Relaxed structures from a DFT study of these cases:
- WF6 adsorbed on a full inhibitor layer of acetic acid (bound by AcOH → C2H3O2* + ½ H2; 5.6 per nm²) on bare TiN(100)
- the reaction [C2H3O2]* + WF6 → F* + [C2H3O2]WF5* at a full inhibitor layer of acetic acid (bound by AcOH → C2H3O2* + ½ H2; 5.6 per nm²) on bare TiN(100)
- the reaction WF6 → WF5* + F* at a full inhibitor layer of acetic acid (bound by AcOH → C2H3O2* + ½ H2; 5.6 per nm²) on bare TiN(100)
- WF6 adsorbed on a full inhibitor layer of acetic acid (bound by AcOH → C2H3O2* + ½ H2; 5.6 per nm²), less one molecule per cell, on bare TiN(100)
- the reaction [C2H3O2]* + WF6 → F* + [C2H3O2]WF5* at a full inhibitor layer of acetic acid (bound by AcOH → C2H3O2* + ½ H2; 5.6 per nm²), less one molecule per cell, on bare TiN(100)

They can include metastable forms and reference structures, such as a clean host or a free molecule. Learned potentials proposed many of the starting structures, and made any amorphous part.

A slab (C18F6H27N80O18Ti80W, net moment 0.9 μB), relaxed in r2SCAN+rVV10 with the first 80 atoms held:
230
Lattice="13.3585 0 0 0 13.3585 0 0 0 27.5" pbc="T T F"
N 0 0 6
N 6.679 0 6
Ti 4.676 0.668 6
Ti 11.355 0.668 6
N 2.672 1.336 6
N 9.351 1.336 6
Ti 0.668 2.004 6
Ti 7.347 2.004 6
N 5.343 2.672 6
N 12.023 2.672 6
Ti 3.34 3.34 6
Ti 10.019 3.34 6
N 1.336 4.008 6
N 8.015 4.008 6
Ti 6.011 4.676 6
Ti 12.691 4.676 6
N 4.008 5.343 6
N 10.687 5.343 6
Ti 2.004 6.011 6
Ti 8.683 6.011 6
N 0 6.679 6
N 6.679 6.679 6
Ti 4.676 7.347 6
Ti 11.355 7.347 6
N 2.672 8.015 6
N 9.351 8.015 6
Ti 0.668 8.683 6
Ti 7.347 8.683 6
N 5.343 9.351 6
N 12.023 9.351 6
Ti 3.34 10.019 6
Ti 10.019 10.019 6
N 1.336 10.687 6
N 8.015 10.687 6
Ti 6.011 11.355 6
Ti 12.691 11.355 6
N 4.008 12.023 6
N 10.687 12.023 6
Ti 2.004 12.691 6
Ti 8.683 12.691 6
Ti 0 0 8.112
Ti 6.679 0 8.112
N 4.676 0.668 8.112
N 11.355 0.668 8.112
Ti 2.672 1.336 8.112
Ti 9.351 1.336 8.112
N 0.668 2.004 8.112
N 7.347 2.004 8.112
Ti 5.343 2.672 8.112
Ti 12.023 2.672 8.112
N 3.34 3.34 8.112
N 10.019 3.34 8.112
Ti 1.336 4.008 8.112
Ti 8.015 4.008 8.112
N 6.011 4.676 8.112
N 12.691 4.676 8.112
Ti 4.008 5.343 8.112
Ti 10.687 5.343 8.112
N 2.004 6.011 8.112
N 8.683 6.011 8.112
Ti 0 6.679 8.112
Ti 6.679 6.679 8.112
N 4.676 7.347 8.112
N 11.355 7.347 8.112
Ti 2.672 8.015 8.112
Ti 9.351 8.015 8.112
N 0.668 8.683 8.112
N 7.347 8.683 8.112
Ti 5.343 9.351 8.112
Ti 12.023 9.351 8.112
N 3.34 10.019 8.112
N 10.019 10.019 8.112
Ti 1.336 10.687 8.112
Ti 8.015 10.687 8.112
N 6.011 11.355 8.112
N 12.691 11.355 8.112
Ti 4.008 12.023 8.112
Ti 10.687 12.023 8.112
N 2.004 12.691 8.112
N 8.683 12.691 8.112
N 0.004 0.002 10.241
Ti 4.673 0.67 10.221
Ti 11.357 0.676 10.225
N 9.349 1.331 10.238
Ti 0.655 2.03 10.222
Ti 7.339 2.001 10.216
N 5.344 2.671 10.247
Ti 3.345 3.339 10.222
Ti 10.041 3.349 10.225
Ti 6.013 4.676 10.207
Ti 12.685 4.664 10.231
Ti 1.998 6.009 10.226
Ti 8.682 6 10.222
N 6.678 6.679 10.25
Ti 11.364 7.345 10.23
Ti 4.668 7.358 10.221
Ti 0.671 8.695 10.227
Ti 7.352 8.68 10.224
Ti 3.341 10.023 10.232
Ti 10.018 10.012 10.223
Ti 12.68 11.342 10.22
Ti 6.003 11.356 10.22
Ti 2.02 12.694 10.232
Ti 8.681 12.664 10.233
N 2.666 1.342 10.264
N 12.021 2.672 10.263
N 1.338 4.013 10.26
N 8.021 4 10.255
N 4.008 5.348 10.252
N 10.689 5.348 10.262
N 0.002 6.678 10.264
N 2.668 8.018 10.26
N 9.354 8.006 10.258
N 12.021 9.348 10.257
N 5.344 9.352 10.257
N 1.338 10.695 10.256
N 8.012 10.679 10.255
N 4.008 12.025 10.258
N 10.685 12.022 10.263
N 6.68 13.355 10.256
Ti 13.352 0.008 12.228
Ti 9.357 1.316 12.223
N 6.018 4.671 12.238
N 6.012 11.354 12.249
N 4.663 0.702 12.282
N 11.352 0.656 12.339
N 0.644 1.998 12.288
N 7.364 1.968 12.283
N 10.012 3.33 12.326
N 3.375 3.36 12.278
N 12.694 4.675 12.343
N 2.02 5.992 12.283
N 8.655 5.987 12.292
N 4.662 7.376 12.285
N 11.381 7.36 12.295
N 7.357 8.644 12.285
N 0.656 8.707 12.287
N 3.354 10.022 12.341
N 9.994 9.998 12.283
N 12.702 11.378 12.279
N 2.003 12.719 12.347
Ti 2.676 1.351 12.393
Ti 5.359 2.675 12.354
Ti 1.334 4.003 12.381
Ti 8.007 3.995 12.367
Ti 4.018 5.348 12.355
Ti 10.686 5.34 12.378
Ti 0.007 6.694 12.383
Ti 6.676 6.669 12.356
Ti 2.665 8.027 12.375
Ti 9.35 7.992 12.374
Ti 5.343 9.356 12.371
Ti 12.029 9.365 12.378
Ti 1.337 10.71 12.378
Ti 8.011 10.675 12.369
Ti 4.005 12.038 12.373
Ti 10.683 12.008 12.393
N 8.681 12.684 12.369
Ti 6.679 13.347 12.373
Ti 12.014 2.673 12.572
F 11.963 2.654 14.346
O 2.61 1.734 14.382
O 5.679 2.818 14.378
O 1.622 3.747 14.368
O 7.709 3.777 14.371
O 4.33 5.544 14.374
O 10.511 5.671 14.366
O 6.34 6.544 14.372
O 0.334 6.835 14.37
O 9.481 7.666 14.393
O 2.358 7.807 14.395
O 5.692 9.484 14.391
O 11.829 9.651 14.379
O 7.719 10.451 14.373
O 1.379 10.7 14.365
O 10.794 11.64 14.38
O 4.299 12.245 14.38
O 6.314 13.234 14.382
C 2.26 2.818 14.946
C 5.288 6.138 14.947
C 6.72 3.243 14.957
C 10.003 6.66 14.964
C 1.372 7.255 14.963
C 6.745 9.898 14.96
C 11.203 10.592 14.96
C 5.273 12.808 14.964
C 1.361 11.231 15.493
O 0.635 12.264 15.721
H 2.949 9.997 16.132
F 0.262 1.586 16.221
H 3.589 3.682 16.293
C 2.695 3.055 16.354
C 6.819 3.089 16.445
C 5.153 6.426 16.412
C 1.421 7.038 16.444
C 6.874 9.692 16.439
C 10.89 10.414 16.41
C 5.169 12.97 16.449
C 10.057 6.647 16.461
H 4.71 7.423 16.489
H 10.122 9.638 16.469
H 1.513 5.963 16.612
H 7.412 8.751 16.582
C 2.174 10.612 16.585
H 4.292 0.223 16.67
H 7.526 2.281 16.65
F 11.667 0.039 16.787
H 10.087 5.624 16.828
H 10.983 7.144 16.763
H 10.524 11.337 16.847
H 6.066 0.064 16.861
H 2.932 2.123 16.857
H 5.855 2.84 16.883
H 1.923 3.593 16.9
H 7.232 3.994 16.889
H 4.487 5.717 16.898
H 6.127 6.449 16.896
H 9.221 7.199 16.887
H 0.482 7.356 16.897
H 2.262 7.554 16.898
H 5.898 9.606 16.913
H 11.768 10.058 16.95
H 7.462 10.491 16.887
H 4.992 11.997 16.908
H 1.519 9.987 17.197
H 2.589 11.377 17.237
W 0.112 0.066 17.284
F 1.956 0.143 17.735
F 0.003 11.82 18.262
F 13.094 1.017 18.855
